Relaxed structures: amorphous SiO2/HfO2 with an oxide layer of 50% Dy and 50% Zr

Each slab has the added oxide between SiO2 below and HfO2 above. Learned potentials melted, quenched and relaxed it. DFT then relaxed only its middle, for up to 12 steps.

A slab (Dy4Hf24O110Si24Zr4), relaxed in r2SCAN:
166
Lattice="10.5 0 0 0 10.5 0 0 0 29" pbc="T T F"
O 3.78 10.468 5.127
O 1.109 0.936 5.206
O 9.047 0.356 5.417
O 6.567 9.819 5.386
O 8.426 7.992 5.544
Si 2.573 0.771 5.887
Si 8.095 9.594 5.918
Si 10.237 1.318 6.041
O 6.473 6.124 6.043
O 10.096 2.97 6.051
Si 5.128 10.182 6.051
O 3.135 2.263 6.225
O 8.878 5.301 6.29
Si 7.968 6.648 6.4
O 5.051 3.951 6.571
O 5.435 1.147 6.733
O 4.681 8.892 6.937
Si 4.541 2.48 7.021
Si 9.962 4.317 7.013
Si 5.628 5.337 7.194
O 0.673 5.413 7.293
O 2.347 10.496 7.322
O 8.275 9.634 7.531
O 10.433 0.871 7.596
O 2.32 7.533 7.711
O 4.578 6.407 7.801
O 7.896 7.128 7.969
Si 3.906 7.888 7.95
Si 0.96 6.769 8.187
O 10.276 7.886 8.174
Si 1.273 0.52 8.427
O 6.603 4.826 8.392
O 9.624 3.639 8.46
Si 8.754 8.41 8.483
O 4.354 2.448 8.628
O 1.789 1.921 9.029
O 2.819 4.302 9.547
O 4.083 8.441 9.495
Si 3.08 2.713 9.578
O 0.786 10.007 9.553
O 1.111 6.281 9.727
Si 9.253 2.802 9.817
O 9.234 1.164 9.913
Si 6.818 4.502 9.956
O 8.818 9.037 9.979
O 7.685 3.164 10.085
Si 9.865 10.255 10.341
Si 2.277 5.487 10.502
O 5.446 4.228 10.828
O 10.232 3.307 10.944
O 7.569 5.665 10.882
O 3.364 2.1 11.032
O 3.39 6.566 11.051
Si 3.786 8.536 11.128
O 4.434 10.105 11.343
O 2.228 8.796 11.575
O 1.874 4.83 11.92
O 10.358 10.155 11.882
Si 4.215 1.069 11.969
O 5.611 1.951 12.228
Si 5.497 3.563 12.311
Si 7.613 5.717 12.5
Si 0.945 9.107 12.498
O 0.096 7.684 12.581
O 4.561 7.913 12.58
Dy 0.211 3.655 12.9
O 6.762 4.404 13.079
O 9.149 5.594 13.118
O 7.061 7.117 13.098
Dy 3.239 6.015 13.2
O 3.401 1.058 13.355
O 4.309 4.013 13.351
O 9.005 2.632 13.796
Si 10.226 6.688 13.754
Si 5.683 7.72 13.786
O 1.364 9.474 13.973
O 1.034 5.704 14.139
O 1.098 2.544 14.646
O 5.056 6.449 14.613
O 5.924 9.083 14.628
Zr 3.01 2.121 14.977
O 5.24 1.972 15.241
O 9.934 7.216 15.262
Dy 5.636 4.233 15.369
Zr 9.453 2.342 15.567
Zr 5.887 0.223 15.854
Dy 1.227 9.523 16.026
O 3.506 3.925 16.088
O 2.962 0.511 16.186
Zr 0.778 5.877 16.218
O 10.208 0.562 16.349
O 7.664 0.916 16.303
O 7.602 3.686 16.312
O 10.199 4.171 16.325
O 2.196 7.439 16.265
O 5.036 9.957 17.62
Hf 8.863 0.312 17.899
O 2.036 2.335 17.926
Hf 8.638 4.312 17.855
O 2.023 5.563 17.894
O 4.606 5.748 17.897
O 7.416 6.037 17.893
O 9.991 6.087 17.916
O 10.149 9.052 17.931
O 7.532 9.186 17.881
O 4.684 2.314 18.033
O 9.435 2.349 18.109
Hf 3.18 7.334 18.084
O 2.417 9.293 18.113
Hf 3.338 3.941 18.202
Hf 3.313 0.665 18.252
Hf 8.591 7.597 18.457
O 7.154 0.752 19.278
O 7.083 3.971 19.267
Hf 0.604 2.314 19.429
Hf 5.979 5.853 19.392
Hf 6.034 9.421 19.373
Hf 5.978 2.331 19.552
Hf 0.732 5.686 19.574
O 1.89 7.409 19.642
O 4.622 7.727 19.627
Hf 0.869 9.29 19.554
O 1.846 0.618 19.726
O 9.87 0.433 19.833
O 1.86 3.987 19.776
O 7.116 7.615 19.844
O 4.6 4.124 19.94
O 9.806 4.175 19.87
O 4.618 0.517 19.963
O 9.871 7.565 20.024
O 0.479 2.327 21.588
O 5.732 2.328 21.593
O 0.483 5.823 21.586
O 5.732 5.829 21.594
O 0.481 9.325 21.587
O 5.735 9.324 21.592
O 3.207 2.33 21.79
O 8.453 2.328 21.781
O 3.205 5.831 21.788
O 8.455 5.831 21.781
O 3.204 9.332 21.79
O 8.456 9.328 21.782
Hf 4.321 0.58 22.081
Hf 9.57 0.58 22.069
Hf 4.321 4.082 22.078
Hf 9.569 4.079 22.067
Hf 4.319 7.582 22.08
Hf 9.571 7.579 22.068
Hf 1.734 2.329 23.174
Hf 6.987 2.327 23.175
Hf 1.733 5.827 23.174
Hf 6.988 5.829 23.175
Hf 1.731 9.328 23.175
Hf 6.989 9.326 23.175
O 0.44 0.579 23.543
O 0.44 4.08 23.542
O 0.439 7.579 23.543
O 5.693 7.584 23.55
O 2.88 0.58 23.605
O 5.694 0.578 23.55
O 8.136 0.578 23.597
O 2.881 4.079 23.602
O 5.693 4.082 23.55
O 8.134 4.079 23.594
O 2.879 7.579 23.603
O 8.136 7.577 23.598

A slab (Dy4Hf24O110Si24Zr4), relaxed in r2SCAN:
166
Lattice="10.5 0 0 0 10.5 0 0 0 29" pbc="T T F"
O 0.8 4.905 5.093
O 2.121 7.28 5.077
O 0.813 2.128 5.438
O 10.127 7.461 5.448
O 3.674 9.359 5.382
O 4.831 1.484 5.486
O 3.021 3.514 5.554
Si 0.868 6.426 5.661
O 6.137 9.443 5.717
Si 1.425 3.586 5.841
O 0.05 10.174 5.851
Si 3.241 7.932 6.049
Si 4.831 10.38 5.96
Si 4.372 2.923 6.242
O 5.405 4.219 6.227
O 4.287 6.705 6.233
Si 9.913 8.779 6.402
O 6.742 6.724 6.47
Si 0.687 0.964 6.588
O 8.355 8.876 6.631
Si 6.857 8.357 6.713
Si 5.452 5.758 6.84
O 2.126 0.716 7.331
O 1.055 6.288 7.279
O 1.073 3.748 7.417
O 2.691 8.242 7.566
O 4.603 10.493 7.553
O 10.264 1.556 7.812
O 4.023 2.496 7.785
O 0.096 8.623 7.864
Si 3.498 0.993 8.183
Si 1.317 7.613 8.169
O 6.269 8.581 8.199
O 5.309 5.519 8.447
Si 0.381 2.865 8.571
O 9.611 3.776 8.939
O 1.219 7.366 9.747
O 3.508 0.855 9.773
Si 6.358 8.58 9.802
O 1.181 2.546 9.95
Si 4.987 5.937 9.979
O 8.94 6.07 10.087
O 3.596 6.746 10.161
Si 9.033 4.508 10.254
O 5.26 9.577 10.42
O 7.6 3.78 10.501
O 1.925 4.881 10.545
O 6.038 7.088 10.468
O 5.971 1.642 10.552
O 7.723 8.79 10.608
Si 4.766 0.574 10.777
Si 2.147 6.448 10.773
O 5.005 4.72 11.022
Dy 9.712 7.882 10.975
Si 1.116 3.627 11.184
Si 7.056 2.541 11.369
O 10.089 4.079 11.473
O 9.901 9.948 11.626
O 8.314 1.625 11.802
O 1.575 6.918 12.18
O 4.236 0.671 12.285
Si 8.757 0.2 12.411
O 1.811 3.188 12.572
Si 5.446 4.552 12.603
O 6.353 3.198 12.68
Zr 6.868 7.777 12.667
O 8.728 7.388 12.82
O 7.328 10.027 12.956
O 6.157 5.901 13.099
O 4.739 8.37 13.325
O 4.098 4.195 13.43
O 1.536 10.295 13.474
Si 2.746 3.461 13.882
Zr 3.473 0.069 13.965
O 9.388 0.398 13.967
Dy 1.222 6.744 14.334
Si 0.258 10.126 14.439
O 2.908 2.023 14.657
O 6.95 8.159 14.863
O 0.018 8.54 14.857
Hf 7.167 0.07 14.964
O 2.072 4.51 14.962
Zr 4.891 8.052 15.2
O 2.942 8.898 15.226
O 5.208 10.271 15.244
O 9.938 5.903 15.263
O 7.342 1.865 15.681
O 9.911 3.188 15.723
O 0.663 0.19 15.908
O 4.406 6.277 15.994
Dy 8.703 7.637 16.081
Si 10.098 4.679 16.292
O 1.8 6.929 16.448
O 8.38 9.871 16.37
Dy 1.411 2.14 16.615
Hf 2.934 5.309 16.898
Zr 1.698 8.973 16.856
Hf 8.251 2.729 17.178
O 0.845 4.707 17.37
O 8.901 4.858 17.427
O 3.088 3.235 17.527
O 2.531 0.237 17.556
O 10.194 8.417 17.793
O 7.371 8.119 18.018
O 10.199 2.436 18.148
O 6.7 3.495 18.119
O 3.176 8.418 18.282
Hf 8.521 9.884 18.359
O 7.726 1.196 18.645
O 3.28 5.386 18.872
Hf 10.219 4.907 19.235
O 4.654 1.474 19.345
O 10.169 10.475 19.339
Hf 3.321 10.359 19.376
Hf 3.268 3.257 19.505
O 1.062 6.496 19.648
Hf 6.392 2.45 19.688
O 2.036 1.451 19.823
O 8.952 6.413 19.789
Hf 3.483 7.197 19.84
Hf 7.128 7.303 19.825
Hf 10.484 8.1 19.82
O 5.341 6.587 19.855
Hf 0.088 1.81 19.962
O 8.92 3.592 20.215
O 1.31 3.814 20.191
O 5.047 3.826 20.325
O 8.429 8.944 20.256
O 1.747 9.072 20.309
O 4.774 9.162 20.264
O 3.329 2.558 21.9
O 6.826 2.56 21.901
O 10.327 2.555 21.904
O 3.328 7.807 21.916
O 6.826 7.808 21.916
O 10.327 7.804 21.914
O 3.327 5.085 22.1
O 6.833 5.085 22.105
O 10.33 5.083 22.101
O 3.328 10.333 22.103
O 6.831 10.333 22.105
O 10.328 10.327 22.108
Hf 1.578 3.97 22.386
Hf 5.079 3.973 22.386
Hf 8.581 3.97 22.389
Hf 1.58 9.218 22.399
Hf 5.078 9.22 22.399
Hf 8.577 9.218 22.401
Hf 3.329 1.309 23.485
Hf 6.829 1.308 23.486
Hf 10.329 1.304 23.487
Hf 3.329 6.551 23.495
Hf 6.83 6.554 23.497
Hf 10.33 6.551 23.495
O 1.579 0.16 23.917
O 5.079 0.162 23.916
O 8.579 0.159 23.921
O 1.581 2.599 23.856
O 5.075 2.601 23.856
O 8.575 2.597 23.858
O 1.578 5.405 23.916
O 5.079 5.406 23.915
O 8.584 5.404 23.919
O 1.579 7.846 23.871
O 5.077 7.846 23.871
O 8.574 7.845 23.872

A slab (Dy4Hf24O110Si24Zr4), relaxed in r2SCAN:
166
Lattice="10.5 0 0 0 10.5 0 0 0 29" pbc="T T F"
O 8.537 1.519 5.136
O 7.318 6.586 5.238
O 7.627 9.33 5.173
O 8.149 4.062 5.411
O 9.685 7.836 5.369
O 0.241 3.421 5.479
O 1.026 5.926 5.643
Si 9.214 2.897 5.796
O 5.529 4.662 5.783
Si 8.112 7.9 5.803
Si 7.677 0.293 5.867
O 2.837 4.144 6.031
Si 7.079 5.138 5.973
Si 0.442 7.311 6.221
O 6.146 0.677 6.301
Si 1.261 4.443 6.28
O 1.574 8.473 6.487
Si 4.309 4.074 6.709
O 4.557 2.524 7.021
O 8.451 0.153 7.285
O 9.367 2.627 7.393
O 7.882 7.853 7.424
Si 5.653 1.527 7.62
O 7.405 5.312 7.565
O 10.353 6.924 7.672
O 3.285 7.091 7.785
O 0.984 4.418 7.9
Si 2.449 8.462 7.871
O 4.376 4.827 8.144
Si 8.473 1.536 8.153
O 7.002 2.208 8.223
O 3.362 9.729 8.219
Si 7.291 6.694 8.413
O 5.745 7.101 8.561
Si 4.351 6.326 8.72
O 5.186 0.708 8.913
Si 0.539 6.936 9.103
O 1.446 8.246 9.174
O 9.27 1.2 9.529
Dy 10.19 3.874 9.543
Si 3.924 10.466 9.582
O 8.16 6.899 9.726
O 0.313 5.94 10.229
O 3.773 6.119 10.205
O 2.952 0.994 10.32
O 1.065 2.786 10.552
O 4.358 9.333 10.646
O 9.042 9.193 10.732
O 8.535 4.444 10.823
Si 9.243 0.322 10.944
O 3.592 3.45 11.015
Si 8.141 7.848 11.048
Si 2.438 2.306 11.164
O 6.648 8.333 11.287
Si 3.692 5.03 11.439
O 8.011 1.054 11.675
O 0.064 0.449 11.842
Si 5.37 9.11 11.892
Si 8.753 5.142 12.225
O 2.312 5.318 12.227
O 8.697 6.857 12.215
O 5.002 5.306 12.312
O 5.822 0.043 12.5
O 2.077 1.887 12.744
O 10.236 4.783 12.815
Si 7.294 0.496 13.012
O 4.746 8.24 13.076
Si 0.673 1.139 13.221
Si 1.14 5.369 13.327
O 7.758 4.547 13.382
O 8.193 9.821 13.674
O 10.128 2.15 13.934
O 4.456 3.058 13.945
O 0.991 6.867 13.882
Zr 5.631 4.611 14.079
O 1.038 10.419 14.226
O 7.198 1.55 14.264
Dy 10.037 8.562 14.296
O 1.647 4.485 14.647
Si 5.109 8.029 14.665
O 5.96 6.622 14.816
Zr 8.639 3.104 14.998
Hf 3.108 3.159 15.306
O 3.634 8.022 15.344
O 6.013 9.21 15.263
O 8.845 7.242 15.457
O 6.888 4.118 15.628
Zr 7.455 0.016 15.814
O 4.108 4.824 15.805
Dy 2.158 6.453 15.898
Dy 2.466 9.857 15.946
O 3.567 1.289 15.966
O 0.926 8.28 16.092
O 9.26 4.626 16.234
Zr 7.573 6.023 16.167
O 9.149 9.636 16.223
O 8.641 1.757 16.52
O 6.27 0.233 17.522
O 3.003 3.212 17.533
O 6.072 6.096 17.635
Hf 10.062 8.315 17.634
O 0.684 6.338 17.728
O 0.838 10.234 17.743
O 3.272 6.47 17.799
Hf 4.353 1.303 17.901
O 5.588 3.038 17.89
O 3.492 9.975 17.895
O 0.247 2.986 17.97
Hf 4.376 4.814 18.014
O 8.602 6.789 18.09
Hf 9.806 1.07 18.172
Hf 9.883 4.841 18.171
O 8.825 9.688 18.704
O 8.169 4.542 19.178
O 8.207 1.548 19.325
Hf 7.012 10.174 19.348
Hf 1.817 3.044 19.369
Hf 6.856 3.009 19.419
Hf 7 6.438 19.351
Hf 2.039 6.618 19.421
Hf 2.098 9.941 19.418
O 3.019 1.4 19.463
O 3.034 4.71 19.611
O 0.515 8.259 19.561
O 6.284 8.298 19.704
O 5.665 1.246 19.848
O 5.688 4.851 19.841
O 0.477 1.265 19.876
O 0.488 4.801 19.887
O 3.029 8.254 19.885
O 1.639 3.033 21.515
O 6.887 3.038 21.494
O 1.638 6.538 21.518
O 6.885 6.542 21.497
O 1.639 10.04 21.516
O 6.884 10.049 21.493
O 4.357 3.04 21.698
O 9.612 3.035 21.702
O 4.355 6.542 21.694
O 9.612 6.538 21.705
O 4.355 10.041 21.696
O 9.611 10.037 21.7
Hf 0.229 1.286 21.997
Hf 5.474 1.291 21.977
Hf 0.227 4.786 21.999
Hf 5.473 4.791 21.978
Hf 0.228 8.289 21.999
Hf 5.472 8.293 21.975
Hf 2.894 3.037 23.097
Hf 8.135 3.036 23.083
Hf 2.894 6.539 23.097
Hf 8.135 6.539 23.084
Hf 2.894 10.039 23.098
Hf 8.135 10.04 23.081
O 6.842 8.298 23.447
O 1.598 1.291 23.474
O 4.043 1.288 23.514
O 6.842 1.295 23.453
O 9.284 1.286 23.516
O 1.597 4.788 23.474
O 4.041 4.79 23.512
O 6.841 4.793 23.451
O 9.281 4.786 23.515
O 1.598 8.29 23.474
O 4.042 8.289 23.513
O 9.282 8.29 23.517

A slab (Dy4Hf24O110Si24Zr4), relaxed in r2SCAN:
166
Lattice="10.5 0 0 0 10.5 0 0 0 29" pbc="T T F"
O 0.289 7.352 5.146
O 8.168 8.371 5.145
O 7.539 0.433 5.305
O 5.524 9.154 5.276
O 8.546 5.795 5.354
O 2.95 8.216 5.351
O 7.878 3.098 5.68
Si 9.219 7.242 5.679
Si 7.068 9.426 5.747
O 3.415 0.221 6.007
Si 4.06 9.236 6.006
O 9.895 1.526 6.074
O 10.325 4.081 6.051
Si 1.636 7.568 6.073
Si 8.265 1.59 6.182
O 1.94 2.366 6.2
Si 8.732 4.411 6.173
Si 0.412 2.685 6.616
O 2.099 6.208 6.846
Si 2.875 1.327 7.051
O 9.375 7.399 7.297
O 1.203 8.597 7.263
O 7.112 9.356 7.379
O 4.313 8.902 7.557
O 4.19 2.051 7.697
O 8.316 4.594 7.717
O 7.849 1.303 7.761
O 9.588 9.929 8.01
Si 10.303 8.498 8.06
O 1.874 0.763 8.241
O 0.317 2.795 8.245
O 5.764 4.244 8.246
O 3.12 4.274 8.271
Si 2.657 5.803 8.32
Si 8.041 10.284 8.346
Si 4.426 3.384 8.599
O 3.954 6.67 8.776
Si 7.287 4.232 8.915
Si 4.134 8.251 8.989
Si 0.877 1.667 9.239
O 1.522 6.008 9.462
O 10.488 8.121 9.607
O 7.602 2.808 9.669
O 2.889 8.944 9.791
O 5.425 8.523 9.923
O 7.858 9.939 9.935
O 9.959 1.341 10.019
O 7.639 5.321 10.078
O 4.494 3.068 10.157
O 1.842 2.098 10.448
Si 0.667 6.937 10.478
O 5.065 0.544 10.605
Si 8.765 2.27 10.691
O 10.007 6.098 11.175
Si 5.248 9.539 11.162
Si 4.832 2.007 11.291
Si 8.697 5.162 11.322
O 9.28 3.631 11.393
Si 2.506 8.987 11.384
O 1.599 7.666 11.618
Si 7.982 10.122 11.573
O 8.148 1.212 11.758
O 1.771 10.357 11.819
Si 1.983 1.49 11.953
O 4.009 8.981 12.102
O 6.543 9.505 12.129
O 3.561 1.787 12.313
O 5.94 2.554 12.287
O 8.991 9.379 12.605
O 7.948 5.57 12.675
O 1.088 2.24 13.015
Zr 5.19 2.28 14.166
O 4.903 0.303 14.324
Si 8.96 9.437 14.272
O 3.803 3.76 14.374
Zr 7.235 5.162 14.468
Dy 5.341 8.477 14.473
Hf 1.821 3.125 14.746
O 9.141 0.469 14.823
O 1.487 5.141 14.765
O 5.572 6.117 14.791
O 3.388 7.552 14.819
O 6.947 3.196 14.893
O 10.376 8.78 14.867
O 7.66 8.755 14.954
O 2.309 0.951 15.064
Hf 3.415 5.768 15.513
O 8.557 5.851 15.698
Zr 0.615 0.074 15.81
Dy 0.247 6.649 15.909
O 0.24 2.321 15.959
Zr 3.901 0.244 16.221
O 4.931 2.043 16.258
Dy 8.546 2.072 16.505
O 5.23 9.277 16.462
O 2.486 3.423 16.611
O 2.085 9.646 17.011
O 2.116 6.378 17.121
O 4.413 5.281 17.329
O 9.771 10.462 17.343
Hf 5.362 3.58 17.415
O 10.174 4.869 17.424
Dy 7.618 9.131 17.382
O 7.311 3.936 17.5
O 7.123 0.906 17.645
O 9.534 7.361 17.656
Hf 0.853 3.41 17.773
Hf 8.305 5.681 17.894
O 6.763 7.065 17.979
O 3.267 1.013 18.088
O 9.93 2.215 18.473
Hf 2.922 6.031 18.949
O 3.787 8.033 19.031
Hf 2.659 9.713 18.996
O 5.153 2.752 19.162
O 2.329 3.916 19.175
O 6.2 9.451 19.156
Hf 9.964 0.344 19.353
O 8.811 9.109 19.42
Hf 6.368 0.924 19.486
O 0.869 9.095 19.476
Hf 5.773 7.567 19.602
Hf 3.211 2.197 19.735
Hf 10.031 7.553 19.659
O 8.471 6.08 19.882
O 1.496 0.921 19.98
O 1.215 6.296 19.968
O 4.7 5.891 20.069
O 4.43 0.513 20.201
O 8.203 0.941 20.186
O 2.957 2.066 21.761
O 6.454 2.063 21.76
O 9.957 2.061 21.759
O 2.95 7.314 21.755
O 6.456 7.311 21.757
O 9.959 7.311 21.757
O 9.956 4.783 21.947
O 6.456 10.036 21.949
O 9.956 10.035 21.948
O 2.955 4.788 21.951
O 6.457 4.786 21.951
O 2.957 10.04 21.952
Hf 1.207 0.656 22.242
Hf 4.707 0.656 22.244
Hf 8.207 0.653 22.242
Hf 1.205 5.905 22.239
Hf 4.706 5.903 22.239
Hf 8.208 5.903 22.24
Hf 2.955 3.32 23.344
Hf 6.456 3.318 23.343
Hf 9.956 3.319 23.342
Hf 2.954 8.568 23.34
Hf 6.455 8.569 23.339
Hf 9.956 8.568 23.34
O 1.206 2.028 23.715
O 4.707 2.029 23.716
O 8.206 2.027 23.711
O 1.205 7.277 23.713
O 4.702 7.278 23.707
O 8.208 7.277 23.709
O 1.204 4.47 23.769
O 4.705 4.47 23.769
O 8.207 4.469 23.77
O 1.205 9.719 23.769
O 4.706 9.718 23.769
O 8.205 9.718 23.768

A slab (Dy4Hf24O110Si24Zr4), relaxed in r2SCAN:
166
Lattice="10.5 0 0 0 10.5 0 0 0 29" pbc="T T F"
O 8.62 4.161 5.198
O 5.714 4.137 5.391
O 0.747 5.16 5.356
O 2.702 7.331 5.484
O 5.277 7.773 5.67
O 3.892 2.138 5.818
O 7.341 6.293 5.808
Si 7.195 4.681 5.869
Si 10.064 4.243 6.018
O 3.81 9.864 5.996
O 3.202 4.806 6.107
Si 2.022 5.938 6.073
Si 4.367 3.67 6.241
Si 3.845 8.242 6.238
O 0.061 2.708 6.367
Si 6.628 7.547 6.524
O 7.486 8.92 6.456
O 9.301 0.423 6.637
Si 3.911 0.792 6.776
Si 8.727 9.537 7.288
O 7.202 4.192 7.407
O 9.757 8.275 7.37
Si 9.943 1.676 7.491
O 9.688 4.899 7.469
O 1.394 6.51 7.456
O 2.667 0.768 7.787
O 5.21 1.019 7.772
O 4.679 3.568 7.83
O 3.847 7.892 7.842
O 6.277 7.185 8.091
Si 0.535 7.675 8.176
Si 8.517 4.153 8.326
O 8.979 2.593 8.443
O 1.433 8.998 8.42
O 0.371 0.977 8.623
O 8.257 10.079 8.738
Si 1.675 0.043 8.824
Si 5.148 2.332 8.759
Si 4.896 7.31 8.949
O 10.46 6.951 9.506
O 6.535 1.982 9.553
O 4.422 5.871 9.59
O 8.457 5.107 9.657
O 4.261 2.969 10.033
O 8.068 7.803 10.084
O 5.292 8.38 10.085
Si 8.435 9.363 10.164
Si 9.094 6.511 10.297
O 2.141 0.124 10.377
Si 4.398 4.546 10.591
O 9.905 9.576 10.768
Si 6.517 1.119 10.898
O 7.553 10.374 11.123
O 5.162 0.261 11.233
O 5.886 4.521 11.271
Si 4.99 9.115 11.476
O 3.123 4.737 11.576
O 3.451 8.827 11.758
O 9.324 6.466 11.867
Si 2.376 10.01 11.866
O 6.928 2.112 12.113
O 0.433 4.415 12.295
Si 10.14 9.762 12.368
Si 6.581 3.725 12.512
O 1.152 9.144 12.544
Si 1.979 4.5 12.707
O 5.835 8.642 12.764
O 10.334 0.783 12.868
O 2.764 0.61 12.99
O 7.888 4.41 13.124
O 8.983 9.08 13.244
Zr 9.65 5.409 13.543
Dy 7.233 0.033 13.614
O 2.291 3.113 13.573
O 5.366 3.501 13.559
O 1.955 5.579 13.947
Zr 4.072 1.935 14.242
O 5.652 6.269 14.2
Si 5.6 7.875 14.32
O 5.416 0.651 14.445
Zr 1.116 0.625 14.492
O 9.862 7.007 14.871
O 4.134 8.285 14.895
O 6.961 8.607 14.948
O 8.6 0.482 15.19
Dy 2.094 7.602 15.297
O 0.551 9.4 15.27
O 10.224 4.375 15.395
Zr 5.846 4.588 15.428
Hf 9.042 8.74 15.397
O 7.241 3.154 15.469
Hf 1.797 3.887 15.462
O 2.87 1.055 15.621
O 0.486 2.098 15.58
O 3.896 3.732 15.673
Hf 8.961 2.416 15.996
O 6.987 5.844 16.444
O 2.103 5.704 16.476
O 2.296 8.661 17.32
O 8.563 9.001 17.414
Dy 3.792 10.444 17.357
O 5.628 1.357 17.523
O 8.734 1.276 17.615
O 1.87 3.466 17.593
O 8.875 3.748 17.721
O 5.588 9.234 17.679
O 5.42 4.225 17.802
Dy 0.216 5.075 17.788
Hf 7.136 0.092 18.02
Hf 3.432 5.034 18.029
Hf 7.403 5.242 18.231
O 9.186 6.386 18.317
O 4.226 6.756 18.479
O 3.515 1.414 19.013
O 1.786 6.072 18.98
Hf 5.399 2.572 19.155
Hf 2.019 8.005 19.174
Hf 8.825 8.07 19.222
Hf 9.007 2.418 19.336
Hf 5.422 8.071 19.278
O 0.21 1.319 19.372
Hf 1.798 2.422 19.369
O 7.001 6.814 19.384
O 7.117 1.403 19.573
O 0.185 8.757 19.645
O 0.127 3.876 19.736
O 3.609 3.914 19.72
O 3.657 9.127 19.749
O 7.218 9.324 19.731
O 7.143 3.889 19.764
O 1.9 2.732 21.404
O 5.398 2.737 21.401
O 8.907 2.731 21.404
O 1.903 7.981 21.412
O 5.402 7.985 21.409
O 8.911 7.98 21.413
O 1.899 0.009 21.607
O 5.4 0.011 21.601
O 8.903 0.007 21.606
O 1.901 5.259 21.605
O 5.403 5.263 21.597
O 8.903 5.26 21.601
Hf 0.152 4.146 21.89
Hf 3.652 4.149 21.885
Hf 7.152 4.15 21.885
Hf 0.152 9.395 21.898
Hf 3.649 9.397 21.894
Hf 7.15 9.398 21.893
Hf 1.899 1.486 22.992
Hf 5.399 1.487 22.986
Hf 8.901 1.484 22.99
Hf 1.903 6.732 22.996
Hf 5.404 6.733 22.991
Hf 8.905 6.731 22.995
O 0.149 0.338 23.42
O 3.651 0.341 23.416
O 7.148 0.34 23.414
O 0.15 2.78 23.365
O 3.649 2.781 23.36
O 7.148 2.78 23.356
O 0.152 5.585 23.417
O 3.656 5.586 23.413
O 7.152 5.587 23.412
O 0.155 8.027 23.374
O 3.651 8.029 23.368
O 7.154 8.029 23.365
